Relaxed point defects in In2Ge2O7 (Fd-3m)

Each is one defect in a periodic cell, named by the atoms that it adds and removes. Nearby atoms may have rearranged, and its site needn't be the most stable one. Unless it was free, the lattice is the bulk crystal's, which may come from another functional.

O in place of one In atom (Ge16In15O57, charge -2, atomic moments summing to 0.9 μB), loosely relaxed in r2SCAN:
88
Lattice="0 9.7381 0 -9.7381 0 0 0 0 9.7381" pbc="T T T"
Ge -2.472 2.523 0.009
Ge -7.221 7.272 0.009
O -0.469 9.279 0.597
O -1.368 3.866 0.744
O -5.882 8.38 0.747
O -3.64 6.104 1.136
O -0.743 6.322 1.069
O -3.427 9.002 1.076
O -3.805 3.26 1.165
O -6.485 5.942 1.168
O -5.58 1.08 1.272
O -8.456 1.291 1.348
O -8.668 4.166 1.273
O -1.837 1.539 1.446
O -8.208 7.908 1.445
O -6.241 3.506 1.654
O -0.97 8.777 1.771
Ge -2.485 0.131 2.439
Ge -4.953 2.404 2.429
In -0.038 2.414 2.419
Ge -7.344 4.794 2.43
In -2.476 4.886 2.416
Ge -9.617 7.26 2.436
In -4.856 7.272 2.414
In -7.333 9.707 2.417
O -3.748 1.197 3.282
O -8.556 5.995 3.28
O -1.265 6.574 3.502
O -3.176 8.489 3.511
O -4.15 3.636 3.608
O -1.249 3.666 3.64
O -6.117 5.598 3.613
O -6.08 8.496 3.639
O -1.277 0.788 3.732
O -6.14 1.637 3.67
O -8.11 3.605 3.67
O -8.956 8.469 3.729
O -3.681 6.071 4.019
O -8.561 1.182 4.181
Ge -4.9 4.847 4.828
Ge -2.435 7.311 4.797
Ge -7.336 2.409 4.887
In -2.44 2.431 4.878
In -0.023 4.851 4.899
In -7.317 7.302 4.879
In -4.891 9.721 4.899
Ge -0.03 9.713 4.912
O -6.107 3.639 5.633
O -1.242 8.496 5.596
O -1.703 6.006 5.919
O -3.732 8.044 5.928
O -3.672 4.079 6.032
O -5.664 6.074 6.034
O -6.509 1.206 6.102
O -3.636 1.204 6.122
O -8.539 3.233 6.103
O -8.541 6.108 6.12
O -8.548 8.976 6.148
O -0.769 1.191 6.152
O -1.233 3.627 6.497
O -6.113 8.513 6.497
Ge -2.434 4.873 7.222
Ge -4.87 7.31 7.224
In -4.895 2.414 7.31
In -7.333 4.852 7.309
Ge -7.31 0 7.352
In -2.325 0.159 7.432
Ge -0.007 2.432 7.353
In -9.582 7.421 7.429
O -3.617 6.126 7.949
O -8.44 1.304 8.013
O -1.183 5.637 8.407
O -1.329 8.414 8.366
O -4.107 8.559 8.414
O -1.293 1.816 8.522
O -6.15 3.597 8.519
O -3.275 3.716 8.485
O -6.025 6.47 8.489
O -7.927 8.451 8.521
O -6.066 0.743 8.552
O -9.002 3.677 8.552
O -3.666 1.27 8.978
O -8.472 6.077 8.977
In -2.492 7.25 9.54
In -7.422 2.322 9.677
In -4.917 4.828 9.726
Ge -0.032 4.941 9.72
Ge -4.804 9.713 9.722

Ge in place of one O atom (Ge17In16O55, charge +2), loosely relaxed in r2SCAN:
88
Lattice="0 9.7381 0 -9.7381 0 0 0 0 9.7381" pbc="T T T"
Ge -2.359 2.53 0.002
In -7.621 2.71 0.023
Ge -0.062 5.055 0.031
In -0.026 0.085 0.065
Ge -7.278 7.242 0.067
Ge -6.306 0.27 0.336
O -5.829 8.204 0.74
O -3.939 2.942 0.949
O -1.408 3.898 0.858
O -6.575 5.853 1.093
O -3.13 8.722 1.122
O -3.692 5.983 1.182
O -0.811 6.321 1.219
O -8.679 1.357 1.338
O -8.683 4.206 1.258
O -1.763 1.372 1.361
O -8.294 8.036 1.448
O -6.235 3.444 1.633
O -0.801 8.885 1.95
Ge -7.339 4.821 2.431
In -4.842 7.244 2.433
Ge -2.343 0.007 2.516
Ge -4.875 2.446 2.451
In -0.166 2.496 2.489
In -2.353 5.044 2.491
Ge -9.659 7.374 2.527
In -7.618 0.034 2.704
O -3.928 0.951 2.935
O -8.494 6.075 3.257
O -6.21 1.628 3.492
O -8.122 3.634 3.639
O -4.028 3.578 3.576
O -6.032 5.55 3.551
O -6.106 8.476 3.601
O -3.182 8.462 3.599
O -1.248 3.738 3.732
O -1.179 6.577 3.682
O -1.396 0.867 3.888
O -8.921 8.484 3.942
O -3.629 6.03 4.059
O -8.667 1.254 4.212
Ge -7.334 2.437 4.835
Ge -4.851 4.805 4.798
In -4.908 9.725 4.764
In -9.686 4.892 4.888
In -7.235 7.233 4.862
Ge -2.469 7.28 4.852
In -2.358 2.499 5.034
Ge -0.053 0.034 5.054
O -6.04 3.576 5.555
O -1.284 8.513 5.66
O -6.568 1.128 5.909
O -3.695 1.191 5.977
O -3.635 4.067 6.026
O -5.645 6.026 6.003
O -3.754 8.032 5.993
O -8.497 3.257 6.083
O -8.518 6.118 6.112
O -1.703 6.1 6.092
O -0.81 1.224 6.313
O -8.697 9.022 6.41
O -6.196 8.448 6.514
O -1.186 3.687 6.57
In -2.448 9.591 7.133
In -4.857 2.421 7.247
In -7.237 4.871 7.227
Ge -7.279 0.07 7.271
Ge -2.474 4.86 7.271
Ge -4.937 7.269 7.257
In -0.071 7.292 7.288
Ge -9.67 2.534 7.375
O -3.755 6.011 8.019
O -8.325 1.435 8.065
O -5.867 0.762 8.272
O -6.203 6.508 8.424
O -3.944 8.446 8.428
O -6.116 3.602 8.474
O -3.197 3.62 8.462
O -8.93 3.942 8.483
O -1.288 5.665 8.506
O -1.152 8.57 8.56
O -3.16 1.146 8.705
O -0.832 1.957 8.87
O -7.736 8.909 8.927
O -8.702 6.404 9.014
In -2.45 7.14 9.579
Ge -4.094 -0.001 9.728
In -4.901 4.768 9.712

Ge in place of one O atom (Ge17In16O55, charge +4), loosely relaxed in r2SCAN:
88
Lattice="0 9.7381 0 -9.7381 0 0 0 0 9.7381" pbc="T T T"
Ge -2.426 2.427 0.011
O -6.013 8.517 0.634
O -1.214 3.649 0.774
O -8.522 1.248 1.189
O -1.66 1.21 1.232
O -3.668 3.206 1.234
O -8.521 4.109 1.205
O -6.501 6.082 1.233
O -3.602 6.078 1.193
O -0.747 6.064 1.206
O -8.494 8.057 1.257
O -3.79 9.095 1.286
O -6.122 3.573 1.609
O -1.237 8.484 1.617
Ge -5.204 0.274 2.133
In -0.006 2.497 2.403
Ge -7.332 4.861 2.426
In -2.338 4.895 2.417
Ge -0.026 7.25 2.426
In -4.869 7.05 2.53
Ge -2.327 9.712 2.456
Ge -4.833 2.735 2.568
In -7.77 9.625 2.563
O -3.807 1.122 3.077
O -8.486 6.113 3.22
O -5.973 8.684 3.477
O -8.084 3.641 3.64
O -6.068 5.573 3.646
O -1.231 6.503 3.635
O -3.173 8.521 3.623
O -1.252 0.814 3.696
O -6.034 1.786 3.65
O -3.955 3.706 3.743
O -1.195 3.656 3.671
O -9.081 8.469 3.708
O -8.512 1.186 4.121
O -3.67 6.104 4.125
Ge -0.036 0.009 4.925
Ge -7.296 2.455 4.882
In -9.723 4.87 4.884
Ge -4.849 4.882 4.936
In -7.312 7.285 4.886
Ge -2.422 7.302 4.864
In -2.335 2.499 4.998
In -4.883 9.651 5.111
O -6.063 3.653 5.652
O -1.242 8.539 5.668
O -3.685 8.043 6.042
O -6.511 1.197 6.086
O -3.608 1.238 6.092
O -0.752 1.23 6.113
O -8.506 3.2 6.089
O -3.647 4.111 6.133
O -8.519 6.078 6.096
O -5.682 6.112 6.053
O -1.656 6.091 6.084
O -8.499 8.954 6.066
O -1.199 3.658 6.546
O -6.079 8.521 6.588
Ge -7.338 0.007 7.31
In -2.339 0.019 7.274
Ge -9.728 2.45 7.309
In -4.838 2.497 7.289
In -7.303 4.871 7.304
Ge -2.41 4.867 7.309
Ge -4.849 7.236 7.278
In -9.724 7.291 7.303
O -8.52 1.232 8.066
O -3.647 6.046 8.059
O -3.95 8.44 8.439
O -1.215 1.662 8.529
O -3.183 3.638 8.542
O -8.973 3.662 8.513
O -6.09 3.658 8.516
O -1.197 5.631 8.516
O -6.063 6.522 8.512
O -8.083 8.534 8.535
O -1.195 8.506 8.516
O -6.122 0.825 8.589
O -3.669 1.211 8.96
O -8.503 6.087 8.975
Ge -4.826 9.607 9.417
In -0.003 0.032 9.679
In -7.432 2.52 9.655
Ge -9.725 4.869 9.724
In -4.837 4.886 9.675
In -2.332 7.179 9.675
Ge -7.29 7.292 9.718

Ge in place of one O atom (Ge17In16O55, charge +6), loosely relaxed in r2SCAN:
88
Lattice="0 9.7381 0 -9.7381 0 0 0 0 9.7381" pbc="T T T"
Ge -2.354 2.424 0.017
Ge -7.389 7.274 0.013
O -1.159 3.643 0.787
O -6.134 9.431 0.903
O -8.552 1.313 1.121
O -1.616 1.197 1.233
O -3.61 3.207 1.195
O -8.445 4.18 1.172
O -3.598 6.078 1.244
O -0.735 6.066 1.205
O -8.561 8.094 1.236
O -3.781 9.117 1.252
O -6.569 6.394 1.437
O -5.981 3.877 1.585
O -1.276 8.45 1.652
Ge -5.063 0.066 2.361
In -9.706 2.524 2.393
Ge -4.809 2.781 2.449
In -2.304 4.877 2.398
Ge -0.057 7.247 2.449
Ge -2.305 9.717 2.448
Ge -7.323 4.931 2.453
In -7.812 9.674 2.502
In -4.839 6.935 2.673
O -6.13 1.525 2.771
O -3.776 1.172 3.029
O -8.587 6.042 3.269
O -5.981 8.665 3.499
O -7.962 3.55 3.556
O -1.301 6.519 3.63
O -3.279 8.53 3.635
O -1.283 0.778 3.721
O -1.186 3.642 3.671
O -4.017 3.668 3.737
O -9.052 8.456 3.716
O -6.149 5.618 3.805
O -8.572 1.2 4.076
O -3.697 6.045 4.22
Ge -7.391 2.418 4.895
In -0.056 4.893 4.906
In -7.379 7.275 4.895
Ge -2.456 7.275 4.891
Ge -0.064 9.721 4.923
In -2.346 2.46 4.976
Ge -4.88 4.807 4.999
In -4.845 9.501 5.232
O -5.978 3.409 5.553
O -1.309 8.541 5.652
O -6.578 0.991 5.766
O -3.604 1.189 6.097
O -0.742 1.226 6.105
O -8.501 3.23 6.078
O -3.622 4.065 6.143
O -8.547 6.056 6.111
O -1.656 6.079 6.093
O -3.709 7.943 6.106
O -8.595 8.902 6.131
O -5.702 5.893 6.281
O -1.188 3.649 6.536
O -6.155 8.366 6.547
Ge -7.328 9.718 7.237
In -2.306 0.033 7.294
Ge -9.724 2.443 7.293
In -4.758 2.516 7.301
In -7.361 4.83 7.322
Ge -2.388 4.852 7.323
In -0.053 7.264 7.278
Ge -4.877 7.179 7.359
O -8.45 1.26 7.993
O -3.617 6.042 8.108
O -5.982 0.848 8.281
O -1.171 1.645 8.527
O -3.126 3.635 8.549
O -8.98 3.668 8.5
O -6.073 3.672 8.507
O -1.182 5.639 8.521
O -4.005 8.463 8.473
O -1.183 8.501 8.529
O -7.963 8.616 8.621
O -5.959 6.644 8.772
O -8.488 6.088 8.934
O -3.628 1.263 8.986
Ge -4.811 9.727 9.385
In -9.705 0.043 9.645
In -7.447 2.558 9.616
Ge -9.716 4.879 9.725
In -4.762 4.883 9.661
In -2.342 7.198 9.711

Ge in place of one O atom (Ge17In16O55, charge -2), loosely relaxed in r2SCAN:
88
Lattice="0 9.7381 0 -9.7381 0 0 0 0 9.7381" pbc="T T T"
Ge -2.474 2.424 0.01
In -4.89 4.848 0.016
Ge -7.314 7.264 0.01
In -7.363 2.375 0.058
In -2.4 7.338 0.093
O -1.258 3.688 0.735
O -6.05 8.48 0.735
O -5.399 1.206 1.227
O -1.938 1.219 1.221
O -3.67 3.285 1.225
O -8.533 4.339 1.228
O -6.453 6.068 1.225
O -3.66 6.078 1.205
O -0.84 6.066 1.23
O -8.519 7.801 1.221
O -3.672 8.898 1.23
Ge -8.814 0.925 1.515
O -6.09 3.648 1.724
O -1.294 8.444 1.737
In -6.875 0.034 2.398
In -9.705 2.861 2.398
Ge -0.008 7.291 2.444
Ge -2.447 9.73 2.444
Ge -4.83 2.464 2.464
Ge -7.274 4.908 2.464
In -2.48 4.898 2.457
In -4.84 7.258 2.457
O -3.673 1.205 3.275
O -8.533 6.065 3.274
O -1.297 0.697 3.734
O -6.052 1.699 3.691
O -8.04 3.686 3.691
O -4.082 3.667 3.677
O -1.28 3.723 3.713
O -6.07 5.656 3.677
O -1.237 6.498 3.67
O -9.041 8.442 3.733
O -6.015 8.458 3.714
O -3.24 8.501 3.67
O -3.66 6.078 4.125
O -8.523 1.216 4.377
In -2.401 2.342 4.835
In -7.396 7.337 4.836
Ge -7.315 2.424 4.908
Ge -4.877 4.861 4.901
In -0.023 4.898 4.913
Ge -2.437 7.301 4.87
In -4.841 9.716 4.913
Ge -0.01 9.728 4.886
O -6.095 3.644 5.666
O -1.237 8.5 5.677
O -6.452 1.207 6.102
O -3.659 1.227 6.094
O -0.84 1.203 6.11
O -8.532 3.286 6.103
O -3.676 4.087 6.108
O -8.512 6.079 6.094
O -5.651 6.062 6.108
O -1.691 6.077 6.094
O -3.661 8.048 6.094
O -8.535 8.898 6.11
O -1.247 3.665 6.515
O -6.072 8.492 6.516
In -4.89 2.415 7.323
Ge -0.031 2.465 7.265
In -7.323 4.849 7.323
Ge -2.47 4.86 7.31
Ge -4.879 7.268 7.31
In -0.024 7.258 7.275
Ge -7.273 9.707 7.265
In -2.48 9.714 7.275
O -8.529 1.209 7.836
O -3.681 6.057 8.082
O -6.085 0.709 8.521
O -1.255 1.7 8.489
O -3.234 3.64 8.525
O -9.03 3.653 8.521
O -1.25 5.657 8.506
O -6.098 6.504 8.525
O -8.038 8.483 8.489
O -4.081 8.488 8.506
O -1.279 8.459 8.452
O -6.121 3.617 8.553
O -3.665 1.204 8.888
O -8.535 6.073 8.888
In -9.702 0.036 9.312
Ge -0.032 4.91 9.707
Ge -4.828 9.706 9.707

Ge in place of one O atom (Ge17In16O55, charge +3, atomic moments summing to 0.8 μB), loosely relaxed in r2SCAN:
88
Lattice="0 9.7381 0 -9.7381 0 0 0 0 9.7381" pbc="T T T"
Ge -2.37 2.52 0.013
In -7.621 2.771 0.027
Ge -0.071 5.06 0.031
In -0.107 0.12 0.098
Ge -7.27 7.222 0.067
Ge -6.508 0.244 0.297
O -5.783 8.271 0.687
O -3.949 2.93 0.948
O -1.404 3.892 0.852
O -6.539 5.89 1.117
O -3.192 8.776 1.098
O -3.682 5.996 1.182
O -0.803 6.32 1.222
O -8.642 1.344 1.333
O -8.676 4.228 1.262
O -1.73 1.378 1.367
O -8.25 8.052 1.467
O -6.236 3.457 1.632
O -0.836 8.854 1.923
Ge -7.33 4.832 2.444
In -4.838 7.234 2.444
Ge -2.359 0.017 2.506
Ge -4.882 2.45 2.453
In -0.134 2.505 2.494
In -2.343 5.042 2.492
Ge -9.651 7.376 2.527
In -7.621 0.036 2.773
O -3.946 0.945 2.915
O -8.483 6.086 3.26
O -6.218 1.625 3.496
O -8.118 3.636 3.641
O -4.024 3.571 3.574
O -6.023 5.55 3.557
O -6.102 8.473 3.601
O -3.178 8.454 3.578
O -1.239 3.735 3.729
O -1.169 6.576 3.683
O -1.398 0.857 3.884
O -8.937 8.49 3.945
O -3.621 6.025 4.054
O -8.665 1.26 4.236
Ge -7.327 2.446 4.845
Ge -4.837 4.799 4.793
Ge -2.465 7.278 4.845
In -4.878 9.712 4.761
In -9.696 4.9 4.895
In -7.235 7.221 4.86
In -2.345 2.499 5.034
Ge -0.067 0.034 5.06
O -6.03 3.577 5.553
O -1.29 8.514 5.667
O -6.534 1.144 5.936
O -3.684 1.189 5.988
O -3.625 4.062 6.022
O -5.646 6.016 5.996
O -3.764 8.027 5.97
O -8.484 3.26 6.093
O -8.519 6.12 6.116
O -1.706 6.101 6.093
O -0.803 1.228 6.315
O -8.7 9.028 6.421
O -6.202 8.44 6.517
O -1.173 3.69 6.571
In -2.435 9.606 7.137
Ge -7.272 0.07 7.247
In -4.845 2.441 7.234
In -7.233 4.864 7.214
Ge -4.935 7.242 7.232
Ge -2.468 4.855 7.271
In -0.084 7.286 7.283
Ge -9.659 2.534 7.375
O -3.764 5.987 8.017
O -8.278 1.453 8.075
O -5.807 0.701 8.324
O -6.207 6.511 8.421
O -3.929 8.404 8.386
O -6.106 3.602 8.471
O -3.188 3.595 8.453
O -8.94 3.946 8.488
O -1.293 5.672 8.509
O -1.157 8.572 8.563
O -3.208 1.119 8.76
O -0.857 1.936 8.844
O -8.705 6.418 9.023
O -7.739 8.941 8.955
In -2.434 7.147 9.598
Ge -4.197 9.654 9.641
In -4.873 4.767 9.7

Ge in place of one O atom (Ge17In16O55, charge +5, atomic moments summing to 0.8 μB), loosely relaxed in r2SCAN:
88
Lattice="0 9.7381 0 -9.7381 0 0 0 0 9.7381" pbc="T T T"
Ge -2.351 2.426 0.016
Ge -7.384 7.28 0.014
O -1.152 3.64 0.782
O -6.142 9.403 0.899
O -8.552 1.306 1.128
O -1.617 1.198 1.233
O -3.6 3.215 1.196
O -8.444 4.176 1.17
O -3.599 6.078 1.242
O -0.737 6.063 1.202
O -8.569 8.089 1.235
O -3.778 9.124 1.251
O -6.573 6.386 1.431
O -5.98 3.871 1.578
O -1.281 8.448 1.647
Ge -5.076 0.066 2.362
In -9.706 2.52 2.391
Ge -4.808 2.774 2.442
Ge -7.322 4.927 2.449
In -2.308 4.874 2.396
Ge -0.062 7.244 2.447
Ge -2.308 9.716 2.448
In -7.82 9.664 2.511
In -4.844 6.94 2.672
O -6.14 1.529 2.798
O -3.774 1.174 3.025
O -8.586 6.041 3.262
O -5.996 8.656 3.509
O -7.97 3.552 3.556
O -1.301 6.51 3.629
O -3.26 8.525 3.637
O -1.289 0.781 3.724
O -1.186 3.641 3.667
O -4.018 3.661 3.737
O -9.08 8.456 3.716
O -6.143 5.596 3.795
O -8.58 1.2 4.08
O -3.696 6.044 4.22
Ge -7.387 2.416 4.889
In -0.051 4.89 4.9
In -7.37 7.278 4.892
Ge -2.455 7.277 4.889
Ge -0.069 9.722 4.926
In -2.351 2.46 4.97
Ge -4.879 4.806 4.994
In -4.85 9.504 5.228
O -5.982 3.416 5.559
O -1.308 8.54 5.66
O -6.582 0.998 5.775
O -3.606 1.191 6.098
O -0.745 1.228 6.108
O -8.501 3.227 6.073
O -3.62 4.068 6.141
O -8.547 6.056 6.111
O -1.655 6.079 6.091
O -3.707 7.944 6.106
O -8.594 8.908 6.13
O -5.695 5.901 6.275
O -1.186 3.65 6.536
O -6.148 8.377 6.569
Ge -7.327 9.722 7.241
In -2.312 0.034 7.296
Ge -9.72 2.445 7.294
In -4.76 2.515 7.3
In -7.355 4.829 7.316
Ge -2.385 4.854 7.322
In -0.046 7.27 7.28
Ge -4.876 7.186 7.361
O -8.45 1.261 7.996
O -3.613 6.045 8.105
O -5.983 0.855 8.289
O -1.165 1.65 8.529
O -3.122 3.638 8.548
O -8.972 3.669 8.498
O -6.065 3.68 8.5
O -1.177 5.639 8.519
O -4.003 8.466 8.479
O -1.182 8.505 8.528
O -7.972 8.614 8.619
O -5.958 6.642 8.77
O -8.485 6.09 8.935
O -3.62 1.265 8.979
Ge -4.809 9.734 9.392
In -7.43 2.551 9.622
In -9.705 0.044 9.65
Ge -9.711 4.878 9.722
In -4.765 4.887 9.661
In -2.346 7.205 9.711

Ge in place of one O atom (Ge17In16O55, charge -1, atomic moments summing to 0.8 μB), loosely relaxed in r2SCAN:
88
Lattice="0 9.7381 0 -9.7381 0 0 0 0 9.7381" pbc="T T T"
Ge -2.432 2.41 0.012
In -4.883 4.853 0.028
Ge -7.326 7.304 0.009
In -2.417 7.32 0.02
In -7.407 2.329 0.095
O -1.162 3.601 0.732
O -6.14 8.577 0.73
O -5.382 1.233 1.23
O -1.944 1.16 1.246
O -3.603 3.271 1.247
O -8.504 4.361 1.232
O -0.869 6.036 1.236
O -6.464 6.136 1.246
O -3.649 6.088 1.238
O -8.574 7.799 1.24
O -3.707 8.867 1.237
O -6.027 3.713 1.703
O -1.269 8.474 1.834
Ge -9.617 0.158 1.952
In -7.061 0.275 2.309
In -9.455 2.689 2.314
In -2.441 4.839 2.445
In -4.9 7.296 2.444
Ge -4.814 2.502 2.459
Ge -7.235 4.929 2.46
Ge -0.02 7.148 2.471
Ge -2.602 9.714 2.476
O -3.675 1.232 3.318
O -8.503 6.072 3.316
O -1.222 0.621 3.613
O -6.07 1.747 3.641
O -1.168 3.635 3.634
O -7.99 3.677 3.646
O -9.114 8.53 3.604
O -6.106 8.571 3.631
O -4.058 3.678 3.692
O -6.057 5.682 3.692
O -1.234 6.457 3.704
O -3.288 8.499 3.706
O -3.65 6.082 4.15
O -8.518 1.222 4.351
In -2.408 2.422 4.847
In -7.315 7.33 4.846
Ge -7.292 2.447 4.9
Ge -4.858 4.878 4.919
In -0.008 4.868 4.903
Ge -2.448 7.288 4.91
In -4.873 9.73 4.902
Ge -0.009 9.729 4.929
O -6.082 3.655 5.668
O -1.227 8.508 5.672
O -0.862 1.242 6.044
O -8.494 8.876 6.04
O -6.431 1.203 6.051
O -3.647 1.23 6.093
O -8.534 3.307 6.053
O -3.667 4.095 6.126
O -8.506 6.09 6.093
O -5.64 6.069 6.126
O -1.683 6.095 6.132
O -3.639 8.053 6.134
O -1.245 3.688 6.494
O -6.047 8.491 6.491
Ge -0.029 2.499 7.217
Ge -7.237 9.707 7.214
In -4.876 2.426 7.342
In -7.311 4.86 7.341
Ge -2.465 4.868 7.326
Ge -4.867 7.272 7.326
In -0.013 7.268 7.305
In -2.468 9.725 7.306
O -8.517 1.219 7.696
O -3.669 6.067 8.11
O -8.024 8.502 8.446
O -6.074 0.733 8.482
O -1.232 1.71 8.452
O -3.207 3.64 8.545
O -9.004 3.662 8.486
O -1.247 5.642 8.532
O -6.096 6.529 8.544
O -4.096 8.491 8.532
O -1.222 8.514 8.491
O -6.12 3.617 8.572
O -3.643 1.198 8.915
O -8.539 6.094 8.912
In -9.504 0.221 9.285
Ge -0.016 4.883 9.702
Ge -4.856 9.722 9.701

Ge in place of one In atom (Ge17In15O56, charge +1), loosely relaxed in r2SCAN:
88
Lattice="0 9.7381 0 -9.7381 0 0 0 0 9.7381" pbc="T T T"
Ge -4.92 0.017 0.022
Ge -9.724 4.819 0.02
Ge -0.292 9.449 0.555
O -1.127 3.503 0.777
O -6.242 8.617 0.778
O -8.761 0.979 1.09
O -1.66 0.962 1.059
O -8.784 8.079 1.053
O -5.734 1.311 1.174
O -8.433 4.008 1.177
O -3.68 6.061 1.247
O -3.536 3.124 1.266
O -0.783 5.961 1.318
O -6.618 6.207 1.267
O -3.785 8.962 1.325
O -5.938 3.805 1.671
O -1.312 8.432 1.749
In -7.261 0.088 2.444
In -9.659 2.477 2.44
Ge -4.857 2.484 2.424
Ge -7.26 4.885 2.424
In -2.462 4.837 2.472
Ge -0.016 7.212 2.493
In -4.906 7.279 2.469
Ge -2.531 9.727 2.496
O -3.669 1.242 3.214
O -8.501 6.076 3.212
O -1.205 0.774 3.567
O -6.082 1.716 3.609
O -8.029 3.665 3.614
O -8.97 8.541 3.559
O -4.066 3.675 3.674
O -1.183 3.661 3.66
O -6.068 5.676 3.675
O -6.078 8.559 3.661
O -1.195 6.544 3.752
O -3.195 8.549 3.758
O -8.501 1.244 4.015
O -3.628 6.117 4.155
Ge -9.722 0.017 4.812
Ge -7.275 2.467 4.847
In -2.419 2.468 4.886
Ge -4.847 4.895 4.897
In 0 4.886 4.919
In -7.269 7.32 4.887
In -4.85 9.736 4.922
Ge -2.416 7.324 4.96
O -6.07 3.673 5.637
O -1.171 8.562 5.725
O -6.496 1.221 6.027
O -0.739 1.277 5.978
O -8.519 3.242 6.031
O -8.456 9 5.971
O -3.616 1.234 6.105
O -3.641 4.116 6.117
O -8.506 6.122 6.105
O -5.623 6.101 6.119
O -1.64 6.14 6.185
O -3.594 8.101 6.192
O -1.202 3.699 6.525
O -6.036 8.538 6.527
Ge -7.3 0.006 7.25
Ge -9.733 2.437 7.252
In -4.868 2.444 7.295
In -7.296 4.874 7.298
Ge -2.426 4.875 7.334
Ge -4.862 7.314 7.338
In -2.361 0.063 7.368
In -9.678 7.376 7.367
O -8.469 1.269 7.944
O -3.66 6.078 8.099
O -1.277 1.696 8.394
O -8.043 8.46 8.389
O -6.079 0.752 8.477
O -6.117 3.623 8.518
O -8.989 3.658 8.48
O -3.21 3.671 8.563
O -1.245 5.651 8.609
O -6.068 6.531 8.566
O -4.09 8.491 8.617
O -1.086 8.655 8.811
O -3.677 1.209 8.989
O -8.528 6.06 8.988
In -7.436 2.303 9.572
Ge -2.405 2.397 9.69
In -4.892 4.845 9.732
In -2.51 7.226 9.682
Ge -7.343 7.337 9.69

Ge in place of one In atom (Ge17In15O56, charge -1), loosely relaxed in r2SCAN:
88
Lattice="0 9.7381 0 -9.7381 0 0 0 0 9.7381" pbc="T T T"
Ge -2.439 2.435 0
Ge -7.301 7.299 0
In -2.406 7.327 0.02
O -1.219 3.655 0.765
O -6.086 8.521 0.766
O -5.625 1.22 1.214
O -3.661 3.228 1.214
O -8.52 4.113 1.215
O -6.512 6.079 1.215
O -3.642 6.096 1.215
O -0.767 6.076 1.22
O -8.486 8.019 1.25
O -3.665 8.972 1.222
O -8.471 1.265 1.253
O -1.725 1.261 1.262
O -6.089 3.651 1.669
O -1.274 8.466 1.726
Ge -4.871 2.435 2.434
In -0.023 2.408 2.409
Ge -7.304 4.868 2.434
In -2.428 4.868 2.427
In -4.868 7.313 2.427
Ge -0.002 7.301 2.435
In -7.325 9.724 2.415
Ge -2.44 9.736 2.436
O -3.663 1.216 3.225
O -8.52 6.08 3.221
O -6.092 1.668 3.646
O -1.216 3.641 3.642
O -6.094 8.524 3.643
O -1.223 0.766 3.657
O -8.072 3.652 3.65
O -4.098 3.653 3.652
O -6.085 5.641 3.652
O -1.213 6.509 3.663
O -8.97 8.52 3.652
O -3.229 8.523 3.664
O -8.525 1.218 4.108
O -3.652 6.085 4.096
In -4.87 0.001 4.865
Ge 0 -0.001 4.866
Ge -7.306 2.434 4.864
In -2.428 2.427 4.868
In -9.737 4.865 4.861
Ge -4.868 4.869 4.869
In -7.309 7.308 4.864
Ge -2.434 7.303 4.87
O -6.086 3.652 5.638
O -1.214 8.519 5.619
O -6.516 1.216 6.075
O -3.647 1.215 6.091
O -0.772 1.218 6.079
O -8.521 3.221 6.077
O -3.653 4.097 6.085
O -8.521 6.088 6.087
O -5.639 6.086 6.085
O -1.667 6.088 6.089
O -3.645 8.071 6.092
O -8.515 8.965 6.076
O -1.215 3.661 6.513
O -6.074 8.523 6.514
Ge -7.299 0 7.294
In -2.424 0.008 7.319
In -4.868 2.43 7.309
Ge -0.002 2.437 7.297
In -7.308 4.867 7.305
Ge -2.434 4.871 7.303
In -9.73 7.311 7.31
Ge -4.864 7.304 7.304
O -8.49 1.247 8.021
O -3.646 6.091 8.072
O -6.085 0.772 8.516
O -1.257 1.716 8.48
O -8.965 3.651 8.517
O -6.089 3.65 8.521
O -3.222 3.66 8.521
O -1.213 5.621 8.52
O -6.076 6.518 8.522
O -8.024 8.483 8.48
O -4.115 8.525 8.522
O -1.259 8.472 8.463
O -3.661 1.223 8.966
O -8.513 6.076 8.962
Ge -9.707 0.007 9.697
Ge -4.872 0.002 9.737
In -7.308 2.429 9.733
Ge -9.735 4.866 9.736
In -4.863 4.876 9.733
